Relaxed structures: PdAs2F12

In PdAs2F12, every As atom was replaced by P or Bi. Each began in the structure of PdAs2F12, and the atoms and the lattice relaxed within its symmetry.

PdAs2F12 (P-1), relaxed in rev-vdW-DF2 (Quantum ESPRESSO):
{"group": "P-1", "cell": {"a": 5.174, "b": 5.22, "c": 8.506, "alpha": 85.64, "beta": 75.8, "gamma": 67.49}, "sites": [["As", "2i", 0.4784, 0.768, 0.2681], ["F", "2i", 0.2369, 0.7187, 0.4372], ["F", "2i", 0.2628, 0.717, 0.1254], ["F", "2i", 0.2727, 0.201, 0.9376], ["F", "2i", 0.2816, 0.1241, 0.2578], ["F", "2i", 0.2842, 0.1866, 0.6333], ["F", "2i", 0.3245, 0.5901, 0.7675], ["Pd", "1a", 0, 0, 0]]}

PdP2F12 (P-1), relaxed in rev-vdW-DF2 (Quantum ESPRESSO):
{"group": "P-1", "cell": {"a": 5.108, "b": 5.136, "c": 8.276, "alpha": 93.0, "beta": 95.03, "gamma": 118.2}, "sites": [["F", "2i", 0.0789, 0.7821, 0.6264], ["F", "2i", 0.1507, 0.7304, 0.9095], ["F", "2i", 0.1594, 0.4006, 0.7175], ["F", "2i", 0.4008, 0.2894, 0.1269], ["F", "2i", 0.4723, 0.897, 0.2125], ["F", "2i", 0.4731, 0.234, 0.4114], ["P", "2i", 0.3371, 0.7547, 0.7305], ["Pd", "1a", 0, 0, 0]]}

PdBi2F12 (P-1), unstable to distortion according to a learned potential, relaxed in rev-vdW-DF2 (Quantum ESPRESSO):
{"group": "P-1", "cell": {"a": 5.221, "b": 5.25, "c": 8.11, "alpha": 97.11, "beta": 99.0, "gamma": 110.54}, "sites": [["Bi", "2i", 0.4955, 0.7081, 0.3316], ["F", "2i", 0.1815, 0.3984, 0.0904], ["F", "2i", 0.2253, 0.92, 0.1873], ["F", "2i", 0.2522, 0.4813, 0.7504], ["F", "2i", 0.2677, 0.3299, 0.4193], ["F", "2i", 0.2713, 0.8608, 0.5204], ["F", "2i", 0.2844, 0.0232, 0.8679], ["Pd", "1a", 0, 0, 0]]}

PdP2F12 (P-1), held on the lattice of PdAs2F12, relaxed in r2SCAN+rVV10 (VASP):
{"group": "P-1", "cell": {"a": 4.991, "b": 5.044, "c": 8.233, "alpha": 76.1, "beta": 86.52, "gamma": 68.59}, "sites": [["F", "2i", 0.1034, 0.3031, 0.2502], ["F", "2i", 0.1812, 0.3094, 0.6425], ["F", "2i", 0.2063, 0.2834, 0.9307], ["F", "2i", 0.264, 0.7529, 0.5802], ["F", "2i", 0.2832, 0.7285, 0.8709], ["F", "2i", 0.4363, 0.6502, 0.2373], ["P", "2i", 0.2283, 0.5247, 0.736], ["Pd", "1a", 0, 0, 0]]}

PdP2F12 (P-1), held on the lattice of PdAs2F12, relaxed in rev-vdW-DF2 (Quantum ESPRESSO):
{"group": "P-1", "cell": {"a": 5.174, "b": 5.219, "c": 8.507, "alpha": 85.64, "beta": 75.81, "gamma": 67.48}, "sites": [["F", "2i", 0.2398, 0.7627, 0.4064], ["F", "2i", 0.2552, 0.2212, 0.9293], ["F", "2i", 0.2892, 0.7303, 0.1192], ["F", "2i", 0.3097, 0.1859, 0.6434], ["F", "2i", 0.3289, 0.1031, 0.2343], ["F", "2i", 0.3546, 0.5512, 0.7608], ["P", "2i", 0.4839, 0.7784, 0.2578], ["Pd", "1a", 0, 0, 0]]}
